Relaxed structures: TaTc on amorphous Al2O3

The learned potential PET-MAD made the oxide and the electrode by melting and quenching. DFT then relaxed the atoms toward forces of 0.1 eV/Å.

A periodic stack of oxide and electrode (Al58O87Ta38Tc37), relaxed in r2SCAN:
220
Lattice="10.5 0 0 0 10.5 0 0 0 27.6509" pbc="T T T"
O 8.311 2.24 0.106
Al 2.599 9.016 0.135
Al 1.94 6.046 0.212
O 8.53 5.524 0.353
O 0.258 6.474 0.415
O 8.257 8.098 0.383
O 2.837 2.37 0.549
Al 1.059 2.796 0.454
O 5.841 6.402 0.54
Al 8.075 9.946 0.532
O 3.934 9.976 0.562
Al 4.112 1.161 0.651
O 0.682 1.095 1.199
O 10.092 3.632 1.169
Al 4.573 5.369 1.308
Al 6.847 7.597 1.345
O 1.52 8.774 1.428
Al 9.908 5.37 1.663
O 6.621 9.293 1.722
O 8.768 0.441 1.83
O 2.993 6.014 1.75
Al 8.743 2.283 1.862
O 5.08 1.301 2.121
O 7.331 3.175 2.589
Al 10.418 0.493 2.703
O 5.125 4.377 2.669
Al 5.749 10.285 2.834
O 6.54 6.747 2.873
O 0.595 5.878 2.966
Al 7.015 4.934 3.119
O 8.741 5.369 3.087
Al 1.431 8.973 3.101
O 9.846 2.07 3.342
Al 5.85 2.397 3.302
Al 2.299 6.084 3.432
O 10.176 9.321 3.44
O 1.661 0.193 3.575
O 6.664 0.864 3.944
O 4.923 9.185 3.973
Al 5.607 7.497 4.163
O 2.051 7.741 4.196
O 2.554 4.543 4.302
Al 9.929 5.841 4.325
Al 4.44 4.459 4.475
O 4.338 6.317 4.524
O 4.826 2.697 4.762
O 6.495 4.666 4.781
Al 9.937 2.718 4.95
Al 9.862 8.926 5.116
Al 1.731 0.482 5.299
O 10.428 4.412 5.28
O 9.831 7.234 5.304
Al 7.423 0.789 5.516
O 6.548 7.689 5.536
O 8.27 2.418 5.576
O 0.593 1.71 5.741
Al 4.576 9.684 5.739
O 8.511 9.863 5.736
O 3.33 0.378 5.957
Al 1.867 4.47 6.046
O 0.908 9.462 6.01
Al 7.322 3.881 6.077
Al 1.989 7.96 6.085
O 4.011 4.509 6.317
Al 4.127 6.345 6.418
O 3.797 8.2 6.35
O 6.143 10.284 6.406
O 2.208 6.234 6.465
Al 7.246 8.839 6.54
Al 4.554 2.837 6.692
O 8.095 5.116 7.061
O 6.293 2.973 7.162
O 5.362 6.341 7.72
Tc 0.75 2.405 7.817
O 7.659 7.891 7.934
Ta 9.857 4.645 8.041
Tc 2.828 1.419 8.076
Al 7.081 6.175 8.231
Ta 0.84 9.659 8.397
Tc 1.527 7.042 8.706
Ta 7.103 2.813 9.097
Tc 4.144 7.497 9.053
Ta 2.102 4.226 9.27
Ta 8.905 8.485 9.395
Tc 9.402 0.622 9.627
Tc 4.388 2.192 9.612
Tc 2.922 9.527 9.909
Tc 9.779 3.176 10.014
Tc 4.816 5.185 9.999
Ta 6.178 0.394 10.231
Ta 1.598 1.358 10.441
Ta 10.339 5.978 10.366
Tc 7.48 4.93 10.458
Tc 0.353 8.697 10.936
Ta 2.743 6.718 11.06
Ta 5.357 8.332 11.191
Tc 3.432 3.679 11.629
Tc 8.06 9.524 11.621
Ta 5.992 2.973 11.699
Tc 8.244 1.84 11.775
Tc 3.918 0.944 11.916
Tc 1.001 4.118 11.921
Ta 8.232 6.98 12.004
Tc 10.288 0.46 12.348
Ta 5.147 5.715 12.576
Ta 2.116 9.556 12.604
Ta 9.019 4.416 12.685
Ta 0.75 6.767 13.107
Ta 5.877 0.161 13.183
Ta 1.954 2.128 13.371
Tc 3.953 7.997 13.404
Tc 9.897 8.788 13.695
Tc 2.801 5.181 13.757
Ta 6.707 7.934 14.035
Tc 9.959 2.353 14.056
Tc 8.326 0.132 14.185
Ta 4.651 2.989 14.193
Ta 7.389 2.541 14.258
Tc 6.906 5.19 14.296
Tc 0.567 4.463 14.622
Tc 0.63 0.238 15.021
Ta 3.349 0.406 15.027
Ta 9.172 6.686 15.027
Ta 2.174 8.348 15.534
Ta 4.512 5.837 15.594
Tc 5.087 8.593 15.817
Tc 8.824 4.261 15.932
Ta 6.095 0.492 15.994
Ta 2.667 3.482 16.094
Tc 8.034 9.011 16.223
Tc 0.88 6.152 16.434
Ta 6.263 3.36 16.619
Ta 8.82 1.527 16.7
Ta 6.876 6.415 16.901
Tc 10.301 8.897 16.934
Tc 4.102 1.772 17.359
Ta 1.27 0.627 17.503
Ta 0.158 3.778 17.548
Ta 4 9.764 17.806
Tc 1.902 8.101 18.047
Ta 9.444 6.692 18.127
Tc 4.607 7.068 18.128
Tc 6.547 9.203 18.341
Tc 8.088 3.957 18.538
Ta 4.782 4.485 18.569
Ta 2.366 5.525 18.555
Ta 6.465 1.293 18.719
Tc 2.122 2.772 18.66
Tc 9.628 1.962 19.026
Ta 8.96 10.032 18.973
Al 6.784 6.274 19.564
O 9.642 6.987 20.253
O 7.565 4.871 20.395
O 4.638 3.879 20.513
O 2.07 5.518 20.525
O 6.122 1.609 20.674
O 6.831 7.425 20.923
O 8.53 9.55 20.973
Al 0.521 6.231 21.075
Al 6.874 10.425 21.061
Al 8.782 3.795 21.166
Al 8.511 7.828 21.355
Al 3.666 4.947 21.584
O 5.237 9.549 21.734
Al 5.753 3.076 21.799
Al 5.319 7.79 21.815
O 10.198 4.802 21.933
O 3.839 6.742 22.072
O 1.019 7.38 22.342
O 7.638 3.074 22.425
O 2.525 4.027 22.646
O 5.244 4.578 22.726
O 6.977 0.444 22.819
Al 5.185 0.245 23.015
O 4.67 1.971 23.024
O 8.793 7.36 23.026
Al 0.87 4.502 23.252
Al 2.51 6.934 23.369
O 6.073 7.393 23.374
Al 2.545 2.44 23.636
Al 7.705 1.802 23.662
O 2.322 0.711 23.772
O 0.787 2.924 23.941
Al 5.378 5.84 23.885
Al 10.361 7.359 23.934
O 1.079 5.975 24.23
Al 7.596 7.35 24.439
O 2.776 8.411 24.361
O 0.094 9.158 24.392
O 9.139 1.161 24.54
O 3.804 6.142 24.612
Al 1.769 9.838 24.635
O 4.994 0.078 24.765
Al 4.871 1.879 25.007
O 6.637 2.17 25.019
O 7.593 9.104 24.961
O 3.419 2.912 25.149
Al 9.152 9.938 25.134
Al 10.177 2.506 25.199
O 6.609 5.913 25.213
O 9.213 7.082 25.44
O 9.296 3.884 25.646
Al 3.773 7.579 25.61
Al 6.094 9.642 25.814
O 5.244 8.212 26.16
O 0.618 1.943 26.541
O 1.761 9.936 26.465
Al 3.307 3.45 26.835
Al 6.016 5.355 26.761
O 4.936 1.947 26.902
Al 6.771 2.042 26.85
O 9.481 10.07 26.882
O 6.86 0.178 27.037
O 6.783 3.864 27.023
O 2.749 7.384 27.029
Al 8.565 3.935 27.193
Al 9.29 6.925 27.177
Al 0.484 0.349 27.287
O 1.794 4.365 27.308
O 4.365 4.775 27.278

A periodic stack of oxide and electrode (Al58O87Ta38Tc37), relaxed in r2SCAN:
220
Lattice="10.5 0 0 0 10.5 0 0 0 27.9167" pbc="T T T"
O 6.968 2.582 0.243
O 2.172 1.745 0.319
O 6.6 7.638 0.541
Al 8.086 1.282 0.713
O 1.986 9.758 0.814
Al 1.902 7.921 0.962
Al 0.107 9.969 0.96
O 0.042 3.224 1.185
O 4.914 3.655 1.163
Al 6.684 4.279 1.18
O 3.829 7.956 1.197
Al 1.195 4.728 1.357
O 0.197 8.302 1.721
Al 2.205 0.79 1.773
O 1.928 6.393 1.898
O 10.081 5.42 2.003
O 8.383 0.786 2.299
O 6.311 5.688 2.336
Al 6.899 7.329 2.325
O 0.584 0.553 2.414
Al 9.426 3.832 2.387
O 7.694 3.753 2.503
Al 3.915 3.367 2.598
O 2.358 4.14 2.622
Al 10.206 6.987 2.783
O 3.447 1.587 2.891
Al 4.081 8.08 2.953
O 8.461 7.402 3.161
O 5.81 8.466 3.177
Al 9.685 1.056 3.401
Al 2.263 5.646 3.65
O 9.793 2.828 3.784
O 3.329 9.466 3.814
Al 6.728 4.675 3.929
O 4.841 4.002 4
O 3.724 6.672 4.02
O 0.786 6.517 4.163
Al 3.889 0.623 4.309
O 5.641 0.497 4.704
O 8.629 5.215 4.667
Al 6.056 9.27 4.8
O 9.489 0.225 4.859
O 6.438 6.263 4.929
Al 8.149 6.967 4.967
O 7.148 3.219 5.065
Al 8.899 3.556 5.146
O 2.295 4.404 5.178
Al 4.84 6.701 5.497
O 7.523 8.73 5.455
Al 3.981 4.005 5.628
Al 3.065 9.098 5.717
Al 6.289 1.867 5.78
O 9.61 7.708 5.776
O 4.758 8.454 5.762
O 3.066 0.38 5.888
Al 0.652 6.915 5.903
Al 9.124 9.424 5.905
O 4.613 2.436 6.149
O 1.948 7.974 6.238
O 10.014 2.873 6.366
Al 1.075 3.859 6.434
O 4.413 5.422 6.635
O 0.354 5.417 6.791
O 7.479 1.292 6.898
Al 9.244 1.441 7.265
Al 3.492 1.489 7.324
O 2.251 2.887 7.335
O 9.754 10.237 7.326
Tc 9.633 5.396 8.505
Ta 4.658 5.665 8.779
Tc 7.316 1.471 9.138
Ta 7.41 6.874 9.161
Ta 2.402 3.142 9.391
Tc 9.986 10.186 9.389
Tc 4.903 8.076 9.513
Ta 4.616 0.299 9.596
Ta 9.401 2.961 9.755
Ta 10.255 7.406 9.794
Ta 5.255 3.04 9.895
Tc 7.268 4.607 10.098
Ta 2.361 9.013 10.15
Tc 1.478 0.936 10.303
Tc 0.689 4.89 10.335
Tc 2.649 6.454 10.272
Ta 7.73 9.539 10.265
Tc 6.569 1.189 11.562
Ta 5.651 6.245 11.585
Ta 9.37 1.174 11.739
Ta 3.384 4.514 11.74
Tc 8.015 7.277 11.721
Tc 3.797 1.578 11.806
Ta 5.062 9.345 11.934
Ta 10.313 8.907 12.02
Tc 8.603 4.118 12.11
Ta 1.095 2.902 12.207
Tc 1.855 10.273 12.545
Ta 6.063 3.411 12.743
Ta 10.381 5.977 12.651
Ta 3.117 7.416 12.739
Tc 7.716 9.85 12.966
Tc 3.773 2.873 13.939
Tc 4.658 5.424 14.051
Ta 5.654 0.638 14.25
Tc 7.876 2.018 14.225
Tc 7.643 5.347 14.17
Ta 6.114 7.823 14.164
Tc 8.947 7.95 14.25
Ta 10.203 0.204 14.301
Tc 9.969 3.357 14.263
Tc 3.409 9.83 14.338
Ta 1.951 5.189 14.373
Ta 1.105 8.129 14.629
Ta 1.633 2.13 15.098
Tc 9.96 6.091 15.447
Tc 7.854 9.88 15.568
Ta 6.044 3.484 15.71
Ta 3.607 7.451 15.702
Tc 3.98 1.494 16.131
Tc 1.642 10.286 16.431
Tc 8.456 4.071 16.495
Ta 3.406 4.332 16.61
Ta 9.465 1.488 16.748
Ta 0.568 4.138 16.693
Tc 5.529 5.9 16.731
Ta 7.706 7.145 16.683
Tc 6.488 1.172 16.869
Tc 5.68 8.98 16.908
Ta 10.058 8.906 16.958
Tc 1.534 6.831 17.238
Ta 1.929 1.906 18.043
Tc 3.853 10.436 18.056
Tc 4.923 3.123 18.316
Ta 9.703 6.201 18.299
Tc 3.774 7.603 18.293
Ta 7.658 9.656 18.453
Tc 1.953 4.688 18.723
Ta 7.263 4.651 18.723
Tc 7.813 2.015 18.834
Tc 10.305 0.39 18.86
Tc 6.569 7.097 19.05
Ta 1.86 9.232 19.014
Ta 9.968 3.428 19.144
Ta 4.533 5.401 19.356
O 7.542 8.769 20.544
Al 3.352 0.66 20.576
O 4.671 2.096 20.8
O 7.434 0.999 20.902
O 2.074 9.777 20.992
O 10.172 3.475 21.177
O 9.916 0.816 21.309
Al 8.769 2.284 21.33
O 4.513 4.776 21.323
Al 8.548 10.013 21.386
O 2.29 1.977 21.496
Al 5.819 1.079 21.618
Al 7.299 7.155 21.563
O 4.646 10.229 21.63
Al 3.665 3.216 21.732
Al 0.652 10.193 21.883
Al 1.097 3.141 22.087
O 5.449 7.356 22.081
O 9.961 8.908 22.097
O 2.244 4.432 22.384
O 7.114 5.337 22.435
Al 5.398 5.655 22.511
Al 4.581 8.789 22.608
O 8.357 2.685 23.064
O 8.135 10.254 23.132
O 6.069 1.61 23.242
O 7.882 7.632 23.246
O 0.985 0.057 23.622
O 3.973 3.057 23.56
Al 8.067 4.384 23.552
O 3.139 8.689 23.698
Al 9.174 8.792 23.72
O 0.6 2.856 23.779
Al 3.137 4.565 23.897
Al 7.668 1.207 24.07
O 4.635 5.528 24.121
O 5.516 9.098 24.117
O 9.484 5.046 24.397
Al 1.633 9.147 24.481
Al 0.344 1.355 24.646
Al 5.047 2.079 24.648
Al 6.871 8.13 24.627
O 0.175 8.196 24.742
Al 0.397 4.187 24.93
O 7.184 4.398 25.114
O 1.979 5.041 25.146
Al 4.07 9.506 25.135
O 3.941 0.802 25.206
O 9.215 0.939 25.161
O 8.216 8.966 25.421
O 6.514 1.206 25.537
Al 5.573 5.185 25.674
O 6.489 6.848 25.805
O 1.318 1.669 26.042
O 2.429 9.604 25.985
O 4.929 3.474 26.08
Al 8.639 4.74 26.181
O 10.041 3.634 26.411
Al 10.48 7.689 26.462
Al 8.902 10.294 26.533
O 5.039 9.086 26.642
Al 2.789 0.817 26.728
O 9.194 6.492 26.695
Al 5.922 0.145 26.836
Al 2.51 5.678 26.789
O 4.253 6.162 26.869
Al 7.552 6.822 27.234
O 1.54 7.157 27.193
O 10.062 9.166 27.295
O 4.598 1.042 27.63
Al 0.585 2.508 27.566
Al 5.243 2.667 27.641
O 7.364 5.088 27.617
O 7.463 10.425 27.631
O 1.837 4.394 27.694
Al 4.892 7.667 27.716
O 9.761 1.014 27.867

A periodic stack of oxide and electrode (Al58O87Ta38Tc37), relaxed in r2SCAN:
220
Lattice="10.5 0 0 0 10.5 0 0 0 28.0899" pbc="T T T"
O 8.026 8.026 0.027
O 5.493 9.792 0.13
O 0.869 0.46 0.314
Al 9.733 7.29 0.493
O 8.986 2.391 0.678
Al 6.839 5.583 0.719
O 5.689 6.96 0.784
Al 6.495 8.592 0.804
Al 10.156 1.366 1.247
Al 2.479 1.257 1.288
Al 4.086 5.956 1.308
O 5.462 4.617 1.47
O 8.386 6.121 1.523
Al 2.35 8.6 1.501
O 0.802 7.566 1.644
O 3.532 2.487 2.111
O 3.561 7.521 2.283
O 7.132 9.337 2.335
O 2.641 10.198 2.268
O 1.011 1.903 2.384
Al 5.23 3.065 2.411
O 2.698 5.084 2.356
O 6.422 1.848 2.579
O 9.296 0.637 2.685
Al 1.469 6.288 2.842
Al 7.49 0.558 2.88
Al 8.735 5.774 3.154
O 10.475 5.454 3.266
Al 2.835 3.508 3.446
Al 0.1 1.167 3.765
O 4.574 3.845 3.936
Al 2.702 0.051 4.022
O 8.347 4.256 3.994
Al 7.25 8.661 3.976
O 8.462 7.286 4.075
Al 3.931 7.613 4.102
O 2.048 7.186 4.274
O 5.793 7.762 4.284
Al 10.305 4.204 4.541
O 3.021 1.687 4.58
O 0.98 10.362 4.581
O 7.466 10.405 4.615
O 1.656 4.164 4.746
O 3.726 9.332 4.754
O 10.236 2.426 4.889
O 4.208 6.291 5.376
Al 4.769 4.623 5.47
Al 7.883 4.178 5.75
Al 9.023 6.981 5.773
O 5.712 1.941 5.871
O 6.406 5.167 5.934
O 9.421 5.24 5.918
Al 1.541 7.276 5.942
O 10.396 8.035 5.931
Al 4.012 1.899 6.039
Al 5.867 7.024 5.959
Al 7.138 1.009 6.095
Al 0.613 9.68 6.237
O 8.249 2.512 6.428
O 3.654 3.647 6.522
Al 1.957 4.232 6.54
O 7.551 7.645 6.453
Al 3.761 9.353 6.601
Al 10.018 2.126 6.701
O 2.096 8.781 6.674
O 1.677 5.931 7.024
O 5.034 8.24 6.951
O 3.608 0.538 7.112
O 10.489 0.505 7.127
O 0.687 3.289 7.251
O 7.378 10.389 7.394
Al 7.755 8.74 7.915
Ta 1.425 6.185 9.108
Tc 5.21 8.429 9.056
Tc 8.058 3.298 9.22
Ta 3.647 0.348 9.258
Ta 5.528 2.578 9.303
Tc 0.63 3.81 9.376
Tc 3.538 4.528 9.361
Tc 6.449 0.309 9.536
Tc 0.96 0.595 9.485
Ta 6.689 5.419 9.502
Tc 9.922 7.806 9.653
Tc 8.869 0.736 9.775
Ta 2.243 8.699 10.376
Ta 7.402 8.196 10.502
Ta 9.379 5.455 10.61
Ta 4.28 6.675 10.622
Ta 2.62 2.419 10.692
Ta 10.34 9.71 11.339
Ta 10.144 2.385 11.404
Tc 7.526 3.202 11.511
Tc 4.918 9.355 11.453
Ta 4.819 4.085 11.572
Ta 5.097 1.344 11.838
Ta 1.775 4.766 11.815
Ta 7.754 0.242 12.113
Tc 2.335 0.283 12.176
Tc 0.809 7.016 12.207
Ta 6.808 5.94 12.292
Tc 3.333 7.789 12.772
Ta 8.917 7.725 12.858
Ta 9.383 4.888 13.383
Tc 6.435 8.597 13.41
Tc 4.439 5.745 13.558
Tc 10.346 0.385 13.662
Tc 0.857 2.987 13.721
Ta 3.501 2.843 13.773
Tc 6.286 3.749 13.863
Tc 8.692 2.325 13.992
Ta 4.23 10.08 14.142
Tc 6.413 1.12 14.245
Ta 1.391 8.826 14.168
Ta 1.921 5.641 14.619
Ta 8.455 9.526 14.847
Tc 2.03 0.939 15.036
Ta 7.255 6.477 15.151
Ta 4.325 7.363 15.558
Ta 10.071 7.109 15.664
Tc 9.965 4.457 15.777
Tc 4.56 4.492 15.909
Tc 10.125 1.831 16.032
Ta 4.797 1.706 16.227
Ta 7.384 3.754 16.203
Tc 6.023 9.313 16.171
Ta 1.992 3.343 16.29
Ta 0.227 9.76 16.578
Tc 3.25 9.952 16.615
Ta 7.747 0.907 16.764
Tc 2.102 7.717 17.058
Ta 5.822 6.003 17.689
Ta 8.187 8.472 17.654
Tc 1.597 1.315 17.929
Ta 0.972 5.494 17.88
Tc 8.692 5.837 17.855
Tc 5.925 2.829 18.213
Ta 9.541 3.243 18.297
Tc 3.531 3.968 18.314
Ta 4.868 8.763 18.293
Tc 10.452 7.915 18.688
Tc 3.338 6.302 18.815
Tc 6.693 0.028 18.862
Ta 9.821 0.476 18.877
Tc 2.144 9.515 18.937
Ta 4.133 0.956 18.963
Tc 7.217 4.766 19.334
Tc 1.45 3.103 19.378
Al 8.065 2.091 20.67
Al 8.219 9.553 20.654
O 9.704 0.039 20.944
O 10.455 8.006 20.916
O 3.127 6.385 20.986
O 2.398 9.363 21.027
O 7.101 0.458 21.245
O 4.342 1.085 21.183
O 6.765 3.259 21.2
O 1.22 2.054 21.332
O 6.877 5.763 21.255
O 5.139 8.485 21.416
Al 0.666 9.604 21.389
Al 5.13 2.799 21.452
O 3.462 3.433 21.537
Al 3.384 8.025 21.586
Al 5.512 10.261 21.729
Al 2.817 1.773 21.92
Al 6.44 7.32 21.913
O 7.969 8.276 21.915
O 8.999 3.116 21.95
Al 2.83 4.995 22.052
Al 9.47 7.348 22.171
Al 7.731 4.472 22.284
Al 0.177 2.976 22.378
O 1.123 4.594 22.585
O 9.081 5.693 22.689
O 0.868 9.856 23.134
O 5.226 2.609 23.24
O 3.061 7.845 23.34
O 3.849 5.23 23.472
O 5.348 10.298 23.476
O 2.882 1.162 23.558
Al 0.09 5.591 23.637
O 5.989 7.185 23.629
O 0.196 7.339 23.562
O 6.884 4.541 23.88
O 0.282 2.229 23.958
Al 1.529 8.37 24.181
Al 1.32 0.688 24.345
Al 4.545 1.34 24.312
Al 4.266 6.795 24.341
Al 5.019 4.082 24.367
Al 6.792 6.053 24.8
Al 5.667 9.435 25.059
O 0.056 4.901 25.201
O 4.113 2.867 25.392
O 1.502 9.666 25.428
O 5.217 5.582 25.469
O 7.31 9.13 25.503
Al 0.347 3.065 25.605
O 4.499 8.14 25.618
O 8.277 6.527 25.685
O 2.092 6.96 25.664
O 4.918 0.387 25.772
O 1.441 1.621 25.937
O 9.201 3.235 26.284
Al 8.44 8.246 26.406
Al 9.14 5.077 26.485
Al 2.853 2.521 26.557
O 1.759 3.91 26.746
Al 1.558 5.658 26.847
Al 3.297 7.688 26.813
O 10.124 8.593 27.131
Al 1.028 9.709 27.12
Al 5.21 0.824 27.465
O 6.437 2.027 27.474
Al 7.915 2.87 27.523
O 7.628 4.687 27.518
O 10.375 5.922 27.573
O 3.482 1.474 27.86
O 3.081 6.232 27.882
O 2.459 8.867 27.852

A periodic stack of oxide and electrode (Al58O87Ta38Tc37), relaxed in r2SCAN:
220
Lattice="10.5 0 0 0 10.5 0 0 0 27.2744" pbc="T T T"
O 8.272 2.987 0.213
O 9.273 5.533 0.292
O 8.53 0.274 0.543
Al 5.28 4.957 0.507
O 5.619 3.159 0.746
Al 8.085 6.792 0.842
O 6.28 6.326 0.887
O 3.552 5.18 0.986
O 4.191 8.265 1.05
Al 2.588 7.318 1.206
O 4.958 0.503 1.26
Al 3.367 9.957 1.338
O 1.104 6.158 1.424
Al 1.147 1.92 1.454
Al 7.202 3.023 1.627
O 7.337 8.335 1.791
O 1.915 8.921 1.833
O 2.007 3.335 1.921
Al 5.641 7.781 2.022
O 2.484 0.898 2.076
Al 8.846 0.592 2.329
O 7.239 1.433 2.517
O 10.29 1.661 2.542
O 9.013 6.671 2.517
Al 2.572 4.93 2.56
O 9.629 9.498 2.57
O 7.182 4.383 2.651
Al 5.714 0.53 2.933
O 3.057 6.675 2.903
Al 0.173 6.261 2.956
Al 8.527 8.249 3.087
Al 0.786 9.186 3.132
Al 3.089 2.31 3.181
O 5.407 9.261 3.227
O 3.812 3.961 3.493
O 5.61 6.755 3.625
O 4.521 1.451 3.847
O 1.111 5.063 3.816
Al 6.86 5.439 3.96
O 0.436 7.686 4.008
Al 0.313 1.418 4.258
Al 3.893 7.024 4.407
O 8.995 0.754 4.469
O 1.888 2.143 4.456
O 0.79 10.152 4.611
O 7.854 8.409 4.711
Al 6.207 9.034 4.811
O 6.379 0.291 4.947
Al 4.373 4.194 5.162
O 8.163 5.875 5.169
O 2.883 8.261 5.199
O 6.062 4.559 5.294
Al 1.6 5.261 5.498
O 3.37 5.627 5.463
Al 4.865 1.335 5.644
Al 7.717 1.456 5.62
O 8.506 3.128 5.618
Al 1.113 8.185 5.758
Al 9.856 10.447 5.894
O 3.805 2.793 6.02
O 5.254 8.183 6.032
O 0.241 1.555 6.143
Al 8.522 7.367 6.154
Al 2.069 2.31 6.325
O 1.099 3.851 6.369
Al 7.568 4.574 6.406
O 0.79 6.511 6.407
O 9.905 8.744 6.377
O 6.264 2.081 6.504
O 3.887 0.228 6.666
Al 9.939 3.147 6.738
Al 3.607 8.931 6.775
O 8.528 0.495 6.992
O 1.826 8.931 7.291
Ta 5.791 7.36 7.897
Ta 0.174 5.973 8.368
Ta 6.343 2.384 8.46
Tc 8.138 6.765 8.6
Ta 9.42 8.975 8.591
Ta 3.435 0.798 8.7
Tc 8.847 4.133 8.748
Tc 3.568 6.04 8.655
Tc 7.048 10.018 8.827
Ta 8.99 1.383 8.991
Tc 4.019 3.393 9.132
Tc 6.336 4.811 9.11
Ta 1.967 8.376 9.225
Ta 1.131 2.741 9.325
Tc 4.479 8.669 9.685
Tc 0.754 0.202 10.158
Ta 2.093 5.257 10.517
Tc 10.251 7.512 10.556
Ta 5.742 0.756 10.713
Ta 6.961 8.327 10.66
Tc 10.127 4.399 10.788
Ta 4.86 6.259 10.753
Tc 7.86 2.942 10.952
Tc 2.764 2.224 11.159
Tc 5.367 3.42 11.185
Ta 8.719 10.286 11.346
Ta 3.1 10.091 11.507
Ta 8.089 5.84 11.576
Tc 10.23 1.804 11.802
Tc 2.631 7.425 11.876
Tc 3.892 4.846 12.919
Tc 0.124 6.276 12.936
Tc 0.803 8.946 12.911
Tc 6.284 9.789 12.948
Tc 8.586 8.145 13.006
Tc 7.075 1.83 13.065
Ta 1.463 3.926 13.053
Ta 4.284 1.739 13.229
Tc 6.527 4.454 13.174
Tc 9.366 3.71 13.271
Ta 5.557 7.235 13.34
Ta 1.483 0.934 13.528
Tc 3.711 9.377 13.867
Ta 9.126 0.075 14.177
Ta 2.425 6.731 14.509
Ta 8.188 5.876 14.581
Tc 8.156 2.838 15.223
Tc 2.784 3.624 15.232
Tc 10.109 7.648 15.165
Ta 6.085 0.558 15.259
Ta 5.411 3.386 15.278
Tc 5.062 5.975 15.441
Tc 0.268 1.99 15.583
Ta 1.39 9.614 15.615
Ta 7.268 8.41 15.686
Ta 0.371 4.893 15.766
Tc 3.375 0.961 15.916
Ta 4.166 8.587 16.182
Ta 8.561 0.433 16.817
Tc 7.173 4.941 16.805
Ta 3.144 5.295 17.079
Ta 1.539 7.465 17.344
Tc 9.986 8.897 17.444
Tc 6.746 2.448 17.464
Tc 1.685 2.817 17.607
Ta 9.413 3.154 17.698
Ta 8.97 6.42 17.689
Ta 4.252 2.484 17.773
Ta 6.009 7.281 17.933
Ta 5.901 10.253 17.93
Ta 0.478 0.645 18.327
Ta 3.174 0.002 18.399
Tc 0.767 5.073 18.351
Tc 7.75 8.703 18.794
Tc 8.011 1.442 19.102
O 9.803 6.096 19.709
Al 10.177 7.874 19.966
O 3.197 0.028 20.522
O 0.341 0.534 20.452
O 8.728 8.462 20.844
Al 1.583 9.901 20.943
Al 4.093 1.601 21.005
O 1.208 8.162 20.953
Al 9.796 4.923 21.063
O 8.165 1.81 21.155
O 5.453 2.834 21.331
O 8.046 4.495 21.258
Al 9.877 1.673 21.371
O 0.078 3.287 21.392
O 1.328 5.539 21.378
O 3.038 2.96 21.735
O 6.487 7.135 21.748
Al 7.127 3.094 21.892
Al 1.624 3.922 21.977
Al 2.273 6.96 21.953
O 3.743 8.12 22.162
Al 4.482 3.982 22.323
O 3.828 5.636 22.251
Al 7.665 8.437 22.258
Al 7.672 5.85 22.484
O 9.522 5.849 22.566
Al 4.992 6.914 22.675
O 1.861 10.189 22.688
O 4.488 0.729 22.758
Al 3.58 9.721 22.903
O 9.846 0.934 23.045
O 6.341 4.721 22.989
O 7.276 9.919 22.974
O 7.049 2.106 23.526
Al 8.145 0.701 23.675
O 1.188 4.325 23.661
O 1.533 7.219 23.703
O 7.929 7.343 23.708
Al 0.288 5.913 23.758
Al 0.803 0.405 23.875
Al 5.346 1.755 23.968
O 4.637 3.369 24.018
O 5.421 6.694 24.416
O 3.608 9.088 24.596
O 1.507 1.803 24.732
Al 5.631 4.863 24.71
Al 0.756 3.408 25.079
Al 1.993 8.289 25.132
Al 7.038 7.251 25.239
O 10.114 5.684 25.336
O 1.093 9.854 25.266
O 8.501 0.392 25.41
O 9.578 3.041 25.459
O 5.221 1.01 25.628
O 7.209 5.257 25.609
Al 4.678 9.76 25.84
O 6.255 9.002 25.94
Al 1.931 0.857 26.218
Al 8.731 4.489 26.218
O 4.589 4.692 26.16
O 1.427 4.361 26.456
O 1.829 7.287 26.615
O 8.26 7.832 26.592
Al 7.88 9.603 26.591
Al 9.158 1.621 26.656
O 3.2 10.226 26.833
O 3.149 2.3 26.868
Al 3.064 4.078 26.91
Al 0.505 5.926 26.928
O 0.501 1.414 27.181
Al 4.788 1.745 27.257
